Relaxed structures from a DFT study of a vacancy of Hf in free-standing monolayer 1T-HfSe2

They can include metastable forms and reference structures, such as a clean host or a free molecule. Learned potentials proposed many of the starting structures, and made any amorphous part.

A slab (Hf35Se72, charge +1, net moment 1 μB), relaxed in r2SCAN+rVV10:
107
Lattice="22.5286 0 0 -11.2643 19.5103 0 0 0 19" pbc="T T F"
Se -3.757 10.842 7.845
Se 0.002 10.842 7.838
Se 3.761 10.841 7.845
Se 5.643 1.072 7.921
Se 9.378 1.072 7.928
Se 13.154 1.072 7.927
Se 16.889 1.072 7.92
Se 0.002 4.312 7.91
Se 3.735 4.308 7.901
Se 7.509 4.318 7.892
Se 11.266 4.32 7.894
Se 15.022 4.318 7.891
Se 18.796 4.308 7.9
Se -1.868 7.577 7.857
Se 1.872 7.577 7.857
Se 5.636 7.585 7.858
Se 9.393 7.588 7.871
Se 13.139 7.588 7.871
Se 16.896 7.585 7.857
Se 7.524 10.846 7.861
Se 15.007 10.846 7.861
Se 11.266 10.875 7.898
Se -5.648 14.114 7.889
Se -1.879 14.114 7.857
Se 1.882 14.114 7.857
Se 5.651 14.113 7.889
Se -3.771 17.374 7.903
Se 0.001 17.363 7.891
Se 3.774 17.373 7.902
Se 1.855 1.017 8.022
Se 20.676 1.019 8.02
Se 9.41 14.189 7.99
Se 13.122 14.189 7.99
Se -7.622 17.298 7.994
Se 7.625 17.298 7.993
Hf 3.726 0.06 9.446
Hf 18.806 0.059 9.444
Hf -3.723 6.46 9.412
Hf 0.002 6.479 9.442
Hf 3.726 6.46 9.413
Hf 7.503 6.499 9.421
Hf 11.266 6.491 9.429
Hf 15.029 6.499 9.42
Hf -5.607 9.718 9.41
Hf -1.873 9.742 9.4
Hf 1.876 9.742 9.4
Hf 5.61 9.718 9.411
Hf 9.393 9.74 9.435
Hf 13.138 9.739 9.435
Hf 7.487 12.941 9.418
Hf 15.045 12.941 9.418
Hf -3.749 13.003 9.4
Hf 0.002 12.996 9.395
Hf 3.752 13.003 9.4
Hf -5.58 16.295 9.45
Hf -1.863 16.268 9.441
Hf 1.866 16.268 9.44
Hf 5.583 16.295 9.449
Hf 7.494 0.029 9.524
Hf 11.266 0.022 9.483
Hf 15.038 0.029 9.523
Hf -1.808 3.184 9.529
Hf 1.811 3.183 9.529
Hf 5.6 3.268 9.455
Hf 9.38 3.255 9.461
Hf 13.152 3.255 9.46
Hf 16.931 3.268 9.453
Hf 11.266 12.998 9.505
Se 11.271 18.789 9.622
Hf -9.215 16.159 9.74
Hf 9.219 16.159 9.739
Se 7.509 2.193 11.036
Se 11.266 2.182 11.027
Se 15.023 2.193 11.035
Se 5.63 5.44 10.994
Se 9.385 5.437 10.997
Se 13.147 5.437 10.996
Se 16.902 5.439 10.993
Se -1.886 5.479 11.017
Se 1.888 5.479 11.017
Se -3.75 8.688 10.968
Se 0.001 8.697 10.969
Se 3.753 8.688 10.969
Se 7.502 8.674 10.977
Se 11.266 8.671 10.992
Se 15.03 8.673 10.976
Se -5.619 11.922 10.977
Se -1.873 11.927 10.957
Se 1.876 11.928 10.956
Se 5.622 11.923 10.977
Se 9.366 11.903 11.012
Se 13.166 11.903 11.012
Se -3.746 15.162 10.992
Se 0.002 15.162 10.985
Se 3.75 15.162 10.991
Se -5.642 18.414 11.045
Se -1.869 18.411 11.026
Se 1.873 18.411 11.026
Se 5.646 18.414 11.044
Se 3.781 2.173 11.055
Se 18.75 2.173 11.054
Se 0.001 2.353 11.126
Se -7.406 15.113 11.129
Se 7.41 15.113 11.128
Se 11.266 15.163 11.09
Se -9.367 18.387 11.162
Se 9.374 18.388 11.158

A slab (Hf35Se72, charge +1, net moment 1 μB), relaxed in r2SCAN+rVV10:
107
Lattice="22.5286 0 0 -11.2643 19.5103 0 0 0 19" pbc="T T F"
Se 1.965 1.192 7.399
Se 5.713 1.097 7.572
Se 3.747 4.397 7.648
Se 9.433 1.086 7.748
Se -0.199 4.364 7.741
Se 7.538 4.354 7.738
Se -7.556 17.172 7.653
Se -3.725 17.322 7.71
Se 1.849 7.62 7.78
Se 5.644 7.633 7.81
Se -3.76 10.822 7.841
Se 0.013 10.852 7.837
Se -5.643 14.022 7.782
Se -1.845 14.069 7.795
Se 0.079 17.329 7.833
Se 11.318 4.327 7.851
Se -1.926 7.62 7.851
Se 9.404 7.608 7.863
Se 13.149 7.585 7.89
Se 16.881 7.6 7.899
Se 15 10.812 7.866
Se 3.783 10.882 7.893
Se 11.244 10.864 7.949
Se 13.066 14.002 7.869
Se 1.951 14.095 7.898
Se 13.302 1.029 7.956
Se 19.843 1.148 7.972
Se 17.409 1.161 7.994
Se 15.078 4.303 7.961
Se 18.696 4.441 7.958
Se 7.529 10.912 7.963
Se 5.688 14.169 8.075
Se 3.886 17.391 8.09
Se 9.392 14.281 8.189
Se 7.63 17.369 8.383
Se 11.346 17.789 8.606
Hf 3.642 0.046 8.881
Hf 1.752 3.128 9.079
Hf 5.564 3.242 9.179
Hf -5.634 16.28 9.242
Hf 7.438 -0.001 9.259
Hf 11.205 0.018 9.341
Hf 9.361 3.249 9.331
Hf 3.712 6.442 9.298
Hf 0.011 6.498 9.339
Hf 7.481 6.489 9.343
Hf -3.746 13.024 9.35
Hf -1.88 16.261 9.31
Hf 11.25 6.486 9.421
Hf 1.894 9.743 9.4
Hf 5.628 9.724 9.441
Hf -5.618 9.75 9.433
Hf -1.867 9.763 9.406
Hf -7.475 12.944 9.402
Hf 0.006 12.986 9.399
Hf 13.238 16.085 9.395
Hf -1.891 3.297 9.527
Hf 13.158 3.254 9.459
Hf -3.738 6.545 9.494
Hf 15.006 6.534 9.457
Hf 9.38 9.74 9.476
Hf 13.121 9.755 9.463
Hf 3.792 12.986 9.533
Hf 1.873 16.194 9.45
Hf 16.954 3.354 9.623
Hf 7.54 13.005 9.608
Hf 11.246 13.009 9.579
Hf 3.623 19.407 9.743
Hf 5.662 16.237 9.753
Hf 9.399 16.317 10.056
Hf 7.587 19.435 10.145
Se -9.742 18.497 10.4
Se 3.67 2.049 10.643
Se -0.024 2.083 10.661
Se -5.77 18.481 10.699
Se 7.431 2.152 10.803
Se 1.87 5.317 10.792
Se 5.59 5.331 10.835
Se 11.213 2.15 10.93
Se 9.35 5.38 10.923
Se 3.739 8.607 10.93
Se 0.01 8.652 10.936
Se -1.877 11.959 10.947
Se -7.41 15.195 10.936
Se -3.763 15.215 10.86
Se -1.927 18.438 10.857
Se 13.127 5.415 11.005
Se -1.842 5.498 11.008
Se 7.49 8.598 10.981
Se 11.266 8.633 11.012
Se 15.03 8.684 11.012
Se -3.737 8.758 11.014
Se 1.844 11.892 10.991
Se 13.216 11.893 11.03
Se -5.601 11.959 10.963
Se -0.042 15.188 10.95
Se 15.036 2.185 11.054
Se 16.899 5.53 11.088
Se 5.615 11.857 11.079
Se 9.407 11.853 11.116
Se 3.671 15.126 11.129
Se 1.747 18.391 11.084
Se 11.465 15.086 11.196
Se 18.779 2.338 11.263
Se 7.452 15.059 11.346
Se 5.493 18.417 11.333
Se 9.309 18.358 11.601

A slab (Hf35Se72, charge +2), relaxed in HSE06:
107
Lattice="22.623 0 0 -11.3115 19.5921 0 0 0 19" pbc="T T F"
Se 2.017 1.032 7.628
Se 3.855 4.402 7.706
Se -0.125 4.46 7.702
Se 5.745 1.065 7.84
Se -1.946 7.683 7.822
Se 1.916 7.674 7.793
Se 0.017 10.935 7.846
Se 7.572 4.341 7.912
Se 18.7 4.419 7.851
Se 5.69 7.63 7.894
Se 16.895 7.649 7.905
Se -3.808 10.917 7.885
Se 3.823 10.922 7.906
Se -1.876 14.184 7.902
Se 1.938 14.194 7.932
Se -3.786 17.414 7.938
Se 9.458 1.071 7.977
Se 13.27 1.076 8.025
Se 11.318 4.333 7.992
Se 15.062 4.337 7.998
Se 9.439 7.61 7.986
Se 13.169 7.61 7.996
Se 7.585 10.885 8
Se 15.027 10.879 7.971
Se -5.706 14.14 7.962
Se 5.75 14.19 8.038
Se 0.042 17.437 7.966
Se 3.875 17.45 8.031
Se 17.107 1.054 8.072
Se 11.302 10.889 8.074
Se -7.747 17.237 8.052
Se 9.485 14.202 8.21
Se 13.132 14.163 8.157
Se 7.811 17.415 8.261
Se 21.123 1.152 8.464
Hf 1.89 3.208 8.996
Hf 3.741 0.061 9.213
Hf 0.029 6.587 9.293
Hf 5.641 3.264 9.389
Hf -2.031 3.599 9.384
Hf 3.736 6.498 9.378
Hf -3.821 6.665 9.422
Hf -1.865 9.84 9.385
Hf 1.891 9.818 9.401
Hf -3.751 13.076 9.449
Hf 0.015 13.078 9.441
Hf 7.514 0 9.531
Hf 9.418 3.245 9.528
Hf 7.519 6.5 9.491
Hf 15.05 6.533 9.539
Hf 5.631 9.738 9.494
Hf -5.656 9.813 9.476
Hf 3.779 13.057 9.495
Hf -5.619 16.345 9.484
Hf -1.863 16.334 9.489
Hf 1.9 16.333 9.526
Hf 11.303 0.006 9.552
Hf 15.086 0.024 9.62
Hf 13.189 3.265 9.573
Hf 16.944 3.319 9.584
Hf 11.288 6.491 9.561
Hf 9.422 9.726 9.599
Hf 13.184 9.741 9.594
Hf 7.518 12.933 9.606
Hf 15.122 12.97 9.552
Hf 5.655 16.336 9.592
Hf 18.85 0.08 9.724
Hf 11.32 12.945 9.746
Se 11.473 18.361 9.715
Hf -9.271 16.085 9.907
Hf 9.298 16.069 10.007
Se -0.23 1.934 10.36
Se 3.593 2.187 10.806
Se 1.826 5.309 10.787
Se 0.007 8.713 10.924
Se 7.455 2.188 11.035
Se 5.577 5.397 10.975
Se -1.856 5.586 10.982
Se 3.724 8.661 10.979
Se -3.739 8.756 11.008
Se -1.865 11.98 10.99
Se 1.883 11.965 11.007
Se -3.764 15.24 11.037
Se 0.013 15.23 11.047
Se -5.746 18.539 10.986
Se 11.291 2.169 11.112
Se 15.096 2.199 11.142
Se 18.892 2.33 11.117
Se 9.384 5.417 11.087
Se 13.2 5.439 11.12
Se 17.004 5.511 11.064
Se 7.487 8.649 11.086
Se 11.307 8.657 11.146
Se 15.125 8.7 11.091
Se 5.614 11.925 11.101
Se -5.599 11.96 11.072
Se 3.79 15.233 11.1
Se -1.887 18.49 11.072
Se 1.92 18.493 11.117
Se 9.381 11.875 11.211
Se 13.271 11.891 11.189
Se -9.302 18.452 11.186
Se 5.74 18.519 11.219
Se -7.377 15.134 11.258
Se 7.419 15.119 11.348
Se 9.656 18.397 11.294
Se 11.362 15.086 11.372

A slab (Hf35Se72, charge +2), relaxed in HSE06:
107
Lattice="22.623 0 0 -11.3115 19.5921 0 0 0 19" pbc="T T F"
Se 2.074 1.134 7.627
Se 5.917 1.19 7.841
Se -0.133 4.5 7.858
Se 3.896 4.466 7.864
Se 1.901 7.696 8.013
Se 11.262 17.177 8.032
Se 7.627 4.375 8.103
Se 18.689 4.439 8.055
Se 5.696 7.633 8.113
Se -1.955 7.703 8.062
Se -3.815 10.921 8.144
Se -0.004 10.941 8.107
Se 3.79 10.916 8.137
Se 13.145 13.949 8.105
Se -1.889 14.175 8.14
Se -3.766 17.41 8.111
Se 9.51 1.095 8.166
Se 13.278 1.084 8.248
Se 11.346 4.337 8.23
Se 15.066 4.342 8.238
Se 9.451 7.578 8.198
Se 13.185 7.581 8.234
Se 16.894 7.651 8.159
Se 7.55 10.829 8.182
Se 11.301 10.771 8.204
Se 15.043 10.852 8.191
Se 9.413 14.007 8.166
Se -5.704 14.14 8.15
Se 1.905 14.185 8.171
Se 5.678 14.162 8.19
Se -7.719 17.353 8.15
Se 0.037 17.436 8.193
Se 3.827 17.448 8.231
Se 17.088 1.074 8.251
Se 7.63 17.463 8.26
Se 21.17 1.155 8.595
Hf 3.955 0.215 9.073
Hf 1.906 3.232 9.079
Hf 5.69 3.344 9.54
Hf -2.023 3.585 9.534
Hf 0.023 6.584 9.512
Hf 3.725 6.52 9.576
Hf -1.876 9.844 9.649
Hf 13.138 15.985 9.615
Hf -5.683 16.365 9.646
Hf 7.531 6.526 9.714
Hf -3.814 6.661 9.662
Hf -5.66 9.815 9.731
Hf 1.875 9.82 9.652
Hf 5.617 9.752 9.706
Hf 7.489 12.955 9.738
Hf -3.77 13.095 9.691
Hf -0.001 13.086 9.707
Hf 3.758 13.056 9.727
Hf 9.365 16.088 9.738
Hf -1.883 16.332 9.7
Hf -3.724 19.589 9.67
Hf 11.339 -0.001 9.768
Hf 15.114 0.004 9.822
Hf 18.89 0.058 9.829
Hf 9.446 3.253 9.757
Hf 13.209 3.261 9.819
Hf 16.957 3.305 9.803
Hf 11.304 6.49 9.81
Hf 15.063 6.525 9.797
Hf 9.399 9.712 9.782
Hf 13.191 9.728 9.807
Hf 11.269 12.876 9.773
Hf 15.116 12.981 9.751
Hf 1.903 16.328 9.756
Hf 5.671 16.313 9.752
Se 11.76 18.442 9.948
Se -0.175 1.935 10.482
Se 3.61 2.105 10.844
Se 1.835 5.268 10.953
Se -5.822 18.645 11.014
Se 7.447 2.186 11.19
Se 5.573 5.386 11.175
Se -1.84 5.542 11.181
Se 3.72 8.648 11.204
Se 0 8.696 11.168
Se -1.896 11.997 11.246
Se -7.588 15.258 11.237
Se -3.824 15.29 11.236
Se 11.297 2.161 11.341
Se 18.935 2.287 11.269
Se 9.382 5.417 11.318
Se 17.019 5.491 11.302
Se -3.745 8.744 11.262
Se 7.486 8.656 11.305
Se 15.11 8.706 11.337
Se 5.622 11.928 11.294
Se 9.385 11.902 11.332
Se 13.205 11.929 11.325
Se -5.639 11.987 11.301
Se 1.873 11.967 11.257
Se 11.322 15.1 11.282
Se 3.8 15.241 11.306
Se 7.535 15.158 11.323
Se -0.012 15.252 11.28
Se 9.747 18.296 11.281
Se -1.911 18.512 11.27
Se 1.934 18.499 11.34
Se 15.122 2.177 11.364
Se 13.205 5.431 11.372
Se 11.292 8.671 11.358
Se 5.808 18.506 11.373

A slab (Hf35Se72), relaxed in HSE06:
107
Lattice="22.623 0 0 -11.3115 19.5921 0 0 0 19" pbc="T T F"
Se 2.031 1.169 7.317
Se 5.77 1.088 7.635
Se 3.831 4.448 7.638
Se -0.205 4.449 7.723
Se -7.559 17.183 7.72
Se 7.568 4.366 7.821
Se 1.886 7.679 7.823
Se -3.714 17.379 7.818
Se 9.475 1.072 7.878
Se 11.332 4.347 7.943
Se 9.433 7.634 7.945
Se 16.922 7.615 7.947
Se -1.955 7.657 7.885
Se 5.669 7.663 7.883
Se 15.06 10.839 7.947
Se -3.783 10.872 7.913
Se 0.021 10.916 7.903
Se -5.655 14.062 7.883
Se -1.842 14.143 7.901
Se 0.076 17.41 7.949
Se 13.27 1.072 8.017
Se 15.091 4.328 8.033
Se 18.718 4.369 7.951
Se 13.189 7.61 7.984
Se 3.809 10.944 7.953
Se 7.567 10.948 8.022
Se 11.297 10.897 8.035
Se 13.146 14.018 7.951
Se 1.951 14.181 7.991
Se 5.729 14.245 8.11
Se 3.896 17.423 8.108
Se 17.156 1.02 8.251
Se 9.464 14.339 8.253
Se 7.74 17.525 8.397
Se 21.078 1.065 8.613
Se 11.466 17.716 8.614
Hf 3.68 0.011 8.873
Hf 1.854 3.174 8.875
Hf 5.61 3.234 9.241
Hf 0.023 6.545 9.339
Hf -5.628 16.332 9.334
Hf 9.398 3.237 9.426
Hf 3.735 6.495 9.364
Hf 7.507 6.512 9.429
Hf -1.856 9.818 9.442
Hf -3.733 13.069 9.44
Hf -3.815 19.571 9.359
Hf 13.179 3.254 9.549
Hf -2.027 3.511 9.501
Hf 11.279 6.507 9.513
Hf -3.82 6.617 9.501
Hf -5.653 9.793 9.501
Hf 1.904 9.806 9.455
Hf 5.658 9.792 9.505
Hf -7.487 12.968 9.5
Hf 0.037 13.078 9.49
Hf -9.281 16.074 9.5
Hf -1.863 16.33 9.451
Hf 0.002 19.588 9.499
Hf 15.131 0.013 9.639
Hf 15.049 6.516 9.56
Hf 9.412 9.779 9.553
Hf 13.172 9.767 9.562
Hf 3.809 13.072 9.578
Hf 7.581 13.089 9.643
Hf 1.918 16.348 9.575
Hf 16.943 3.253 9.664
Hf 11.293 13.04 9.666
Hf 5.706 16.351 9.763
Hf 9.462 16.412 10.126
Hf 7.636 19.574 10.125
Se -0.15 1.869 10.386
Se -9.762 18.52 10.386
Se 3.576 2.058 10.604
Se -5.839 18.565 10.747
Se 1.851 5.244 10.751
Se 7.421 2.16 10.893
Se 5.586 5.338 10.896
Se 9.366 5.401 11.013
Se 3.748 8.635 10.987
Se 0.017 8.687 10.971
Se -1.874 11.975 11.019
Se -7.402 15.216 11.048
Se -3.775 15.258 10.967
Se -1.954 18.513 10.982
Se 11.241 2.173 11.051
Se 13.159 5.44 11.101
Se 16.97 5.522 11.117
Se -1.832 5.566 11.051
Se 7.508 8.64 11.055
Se -3.745 8.745 11.055
Se 11.296 8.668 11.103
Se 15.099 8.712 11.089
Se 5.646 11.923 11.126
Se 13.273 11.929 11.118
Se -5.606 11.97 11.054
Se 1.881 11.951 11.061
Se -0.017 15.24 11.059
Se 1.841 18.514 11.121
Se 15.031 2.206 11.18
Se 9.431 11.907 11.184
Se 3.747 15.221 11.184
Se 18.874 2.401 11.279
Se 11.521 15.138 11.28
Se 7.486 15.139 11.367
Se 5.545 18.499 11.365
Se 9.284 18.418 11.683

A slab (Hf35Se72), relaxed in HSE06:
107
Lattice="22.623 0 0 -11.3115 19.5921 0 0 0 19" pbc="T T F"
Se 5.689 1.088 7.919
Se 9.42 1.082 7.948
Se 13.204 1.082 7.948
Se 16.937 1.086 7.92
Se 0 4.339 7.911
Se 3.76 4.341 7.902
Se 7.547 4.344 7.907
Se 11.312 4.344 7.916
Se 15.077 4.343 7.906
Se 18.864 4.339 7.901
Se -1.875 7.617 7.863
Se 1.875 7.617 7.864
Se 5.668 7.625 7.868
Se 9.434 7.623 7.895
Se 13.189 7.623 7.894
Se 16.955 7.625 7.866
Se -3.775 10.892 7.856
Se 0 10.897 7.85
Se 3.774 10.892 7.858
Se 7.563 10.894 7.877
Se 11.311 10.918 7.924
Se 15.059 10.896 7.875
Se -5.675 14.175 7.903
Se -1.887 14.182 7.874
Se 1.886 14.182 7.875
Se 5.673 14.173 7.905
Se 0 17.44 7.914
Se 3.781 17.449 7.919
Se -3.782 17.45 7.918
Se 1.906 1.061 7.972
Se 20.722 1.057 7.975
Se 9.455 14.242 8.007
Se 13.164 14.245 8.005
Se -7.658 17.359 8.001
Se 7.657 17.355 8.005
Hf 3.734 0.084 9.404
Hf 18.894 0.081 9.407
Hf -3.733 6.485 9.414
Hf 3.733 6.486 9.416
Hf 7.531 6.528 9.441
Hf 15.093 6.527 9.439
Hf -5.625 9.756 9.419
Hf -1.882 9.783 9.41
Hf 1.88 9.783 9.411
Hf 5.623 9.755 9.422
Hf -0.001 13.05 9.413
Hf 7.505 12.987 9.434
Hf 15.115 12.991 9.431
Hf -3.763 13.062 9.411
Hf 3.76 13.061 9.412
Hf 7.521 0.032 9.542
Hf 11.312 0.023 9.505
Hf 15.103 0.031 9.542
Hf -1.804 3.19 9.529
Hf 1.806 3.192 9.53
Hf 5.621 3.29 9.458
Hf 9.417 3.268 9.482
Hf 13.208 3.267 9.481
Hf 17.004 3.289 9.457
Hf -0.001 6.505 9.454
Hf 11.312 6.514 9.457
Hf 9.43 9.776 9.462
Hf 13.194 9.776 9.46
Hf 11.311 13.041 9.533
Hf -1.871 16.339 9.465
Hf 1.869 16.339 9.466
Hf -5.601 16.374 9.46
Hf 5.598 16.373 9.462
Se 11.317 18.819 9.636
Hf -9.25 16.211 9.749
Hf 9.242 16.203 9.755
Se 3.792 2.172 11.049
Se 11.312 2.194 11.049
Se 15.092 2.207 11.05
Se 18.832 2.171 11.049
Se -1.903 5.502 11.016
Se 1.903 5.502 11.017
Se 5.646 5.462 11.004
Se 9.42 5.461 11.019
Se 13.204 5.461 11.018
Se 16.977 5.462 11.002
Se -3.77 8.729 10.976
Se -0.001 8.733 10.978
Se 3.768 8.729 10.978
Se 7.525 8.712 10.996
Se 11.312 8.709 11.018
Se 15.098 8.712 10.994
Se -5.646 11.977 10.987
Se -1.885 11.978 10.968
Se 1.882 11.978 10.969
Se 5.643 11.975 10.99
Se 9.397 11.954 11.034
Se 13.226 11.955 11.033
Se -3.77 15.227 11.005
Se -0.001 15.225 11.006
Se 3.767 15.226 11.007
Se -5.683 18.5 11.041
Se -1.881 18.492 11.046
Se 1.881 18.492 11.046
Se 5.683 18.5 11.042
Se 7.533 2.207 11.05
Se 0.001 2.357 11.117
Se -7.439 15.179 11.144
Se 7.433 15.174 11.15
Se 11.311 15.224 11.111
Se -9.436 18.472 11.141
Se 9.442 18.468 11.137

A slab (Hf35Se72, charge -1, net moment 1 μB), relaxed in r2SCAN+rVV10:
107
Lattice="22.5286 0 0 -11.2643 19.5103 0 0 0 19" pbc="T T F"
Se 1.983 1.209 7.479
Se 5.731 1.101 7.688
Se 3.797 4.42 7.733
Se -0.13 4.386 7.788
Se 7.548 4.36 7.843
Se -7.533 17.181 7.765
Se -3.721 17.327 7.844
Se 9.421 1.08 7.89
Se 11.289 4.34 7.94
Se -1.917 7.604 7.903
Se 1.862 7.625 7.862
Se 5.65 7.634 7.895
Se 9.399 7.611 7.942
Se 16.87 7.591 7.947
Se -3.763 10.829 7.919
Se 14.995 10.826 7.945
Se 0.003 10.858 7.914
Se 3.773 10.882 7.947
Se -5.641 14.035 7.896
Se 13.081 14.027 7.946
Se -1.858 14.091 7.906
Se 0.047 17.343 7.942
Se 13.185 1.075 7.992
Se 15.031 4.319 7.997
Se 18.706 4.34 7.963
Se 13.138 7.59 7.969
Se 7.528 10.899 7.999
Se 11.251 10.864 8.011
Se 1.913 14.114 7.974
Se 16.986 1.037 8.128
Se 5.67 14.158 8.067
Se 3.835 17.344 8.063
Se 20.571 1.047 8.161
Se 9.408 14.258 8.182
Se 7.637 17.355 8.269
Se 11.382 17.755 8.59
Hf 3.664 0.062 8.98
Hf 1.822 3.168 9.111
Hf 5.593 3.247 9.29
Hf 7.471 -0.001 9.393
Hf 9.367 3.239 9.438
Hf -0.004 6.484 9.412
Hf 3.719 6.47 9.39
Hf 7.489 6.502 9.442
Hf -5.626 16.292 9.369
Hf 11.269 0.007 9.494
Hf -1.859 3.219 9.506
Hf 13.143 3.245 9.531
Hf -3.737 6.47 9.498
Hf 11.254 6.489 9.507
Hf 15.017 6.497 9.526
Hf -5.611 9.717 9.496
Hf 13.126 9.748 9.538
Hf -1.873 9.754 9.468
Hf 1.881 9.75 9.462
Hf 5.623 9.754 9.497
Hf 9.378 9.753 9.534
Hf -7.468 12.935 9.495
Hf -3.741 13.018 9.452
Hf 0.016 13.009 9.484
Hf -9.283 16.082 9.497
Hf -1.871 16.266 9.457
Hf 15.067 0.013 9.605
Hf 16.914 3.243 9.588
Hf 3.774 13.018 9.554
Hf 7.53 13.038 9.599
Hf 11.235 13.018 9.623
Hf 1.889 16.276 9.551
Hf 5.656 16.287 9.705
Hf 18.873 0.001 9.895
Hf 9.379 16.362 10.017
Se -9.803 18.529 10.41
Se 3.681 2.063 10.73
Se 0.071 2.213 10.841
Se -5.787 18.49 10.811
Se 7.433 2.168 10.926
Se 1.874 5.321 10.871
Se 5.591 5.351 10.932
Se 11.217 2.173 11.045
Se 9.349 5.399 11.018
Se -1.85 5.484 11.038
Se 3.74 8.631 11.001
Se -3.747 8.698 11.047
Se 0.008 8.655 10.999
Se -5.609 11.937 11.046
Se -1.88 11.928 11.022
Se -7.423 15.194 11.047
Se -3.77 15.198 10.98
Se -0.028 15.176 11.049
Se -1.939 18.439 10.992
Se 14.991 2.198 11.134
Se 13.122 5.426 11.079
Se 16.899 5.463 11.094
Se 7.485 8.631 11.05
Se 11.254 8.654 11.085
Se 15.031 8.674 11.073
Se 1.859 11.905 11.052
Se 5.618 11.891 11.102
Se 9.383 11.884 11.148
Se 13.194 11.902 11.096
Se 1.827 18.433 11.098
Se 18.791 2.303 11.217
Se 11.416 15.112 11.229
Se 3.713 15.152 11.151
Se 7.443 15.095 11.307
Se 5.535 18.429 11.265
Se 9.226 18.389 11.521

A slab (Hf35Se72, charge -2), relaxed in r2SCAN+rVV10:
107
Lattice="22.5286 0 0 -11.2643 19.5103 0 0 0 19" pbc="T T F"
Se 1.981 1.242 7.566
Se 5.727 1.095 7.72
Se 7.54 4.347 7.837
Se -0.082 4.374 7.841
Se 3.769 4.396 7.773
Se -7.513 17.19 7.783
Se 9.412 1.067 7.911
Se 11.285 4.332 7.928
Se -1.902 7.605 7.922
Se 1.846 7.628 7.868
Se 5.65 7.64 7.866
Se 9.401 7.608 7.909
Se 13.145 7.591 7.948
Se 16.879 7.594 7.944
Se -3.755 10.833 7.938
Se 15.008 10.829 7.942
Se -0.003 10.866 7.935
Se 3.758 10.89 7.938
Se -5.63 14.041 7.918
Se 13.095 14.027 7.934
Se -1.859 14.096 7.941
Se -3.719 17.327 7.882
Se 13.16 1.067 8.003
Se 20.498 1.087 8.017
Se 15.019 4.322 7.977
Se 18.728 4.347 7.96
Se 7.528 10.904 7.964
Se 11.262 10.862 7.98
Se 1.9 14.12 7.995
Se 5.653 14.157 8.049
Se 0.037 17.34 7.976
Se 16.894 1.051 8.073
Se 9.415 14.249 8.14
Se 3.81 17.345 8.069
Se 7.628 17.312 8.196
Se 11.404 17.746 8.574
Hf 3.646 0.069 9.018
Hf 1.778 3.16 9.31
Hf 5.573 3.253 9.304
Hf 7.461 0.002 9.43
Hf 9.359 3.237 9.435
Hf 3.716 6.463 9.368
Hf 7.486 6.504 9.411
Hf -5.633 16.296 9.405
Hf 11.271 0.01 9.525
Hf -1.811 3.139 9.503
Hf 13.149 3.239 9.523
Hf 16.932 3.24 9.547
Hf -3.719 6.443 9.503
Hf -0.007 6.467 9.456
Hf 11.256 6.485 9.477
Hf 15.026 6.49 9.509
Hf -5.603 9.705 9.5
Hf -1.869 9.743 9.491
Hf 1.885 9.744 9.471
Hf 13.127 9.745 9.518
Hf 5.621 9.755 9.465
Hf 9.377 9.759 9.491
Hf -7.465 12.932 9.499
Hf -3.738 13.016 9.481
Hf 0.021 13.006 9.516
Hf -9.285 16.083 9.499
Hf -1.875 16.269 9.5
Hf 15.075 0.013 9.627
Hf 3.782 13.024 9.555
Hf 7.533 13.05 9.562
Hf 11.234 13.025 9.591
Hf 1.889 16.279 9.58
Hf 18.905 0.04 9.692
Hf 5.662 16.311 9.69
Hf 9.383 16.387 9.978
Se -9.803 18.508 10.425
Se 3.725 2.051 10.801
Se 7.443 2.183 10.943
Se 1.91 5.407 10.927
Se 5.604 5.373 10.924
Se -5.782 18.482 10.855
Se 0.077 2.305 10.989
Se 9.349 5.415 10.996
Se -1.863 5.466 11.046
Se 3.762 8.648 10.99
Se 7.492 8.638 11.015
Se 0.014 8.667 11.022
Se -1.88 11.924 11.049
Se -3.772 15.19 11.015
Se -1.943 18.444 11.027
Se 11.218 2.189 11.053
Se 14.996 2.214 11.128
Se 13.117 5.434 11.06
Se 16.892 5.45 11.081
Se -3.751 8.692 11.058
Se 11.248 8.657 11.053
Se 15.023 8.669 11.062
Se -5.618 11.929 11.057
Se 1.872 11.904 11.064
Se 5.633 11.893 11.079
Se 9.381 11.883 11.111
Se 13.183 11.897 11.079
Se -7.431 15.184 11.062
Se -0.024 15.173 11.083
Se 1.821 18.436 11.126
Se 18.78 2.257 11.163
Se 11.398 15.101 11.213
Se 3.729 15.153 11.154
Se 5.572 18.442 11.223
Se 7.452 15.097 11.273
Se 9.199 18.412 11.434
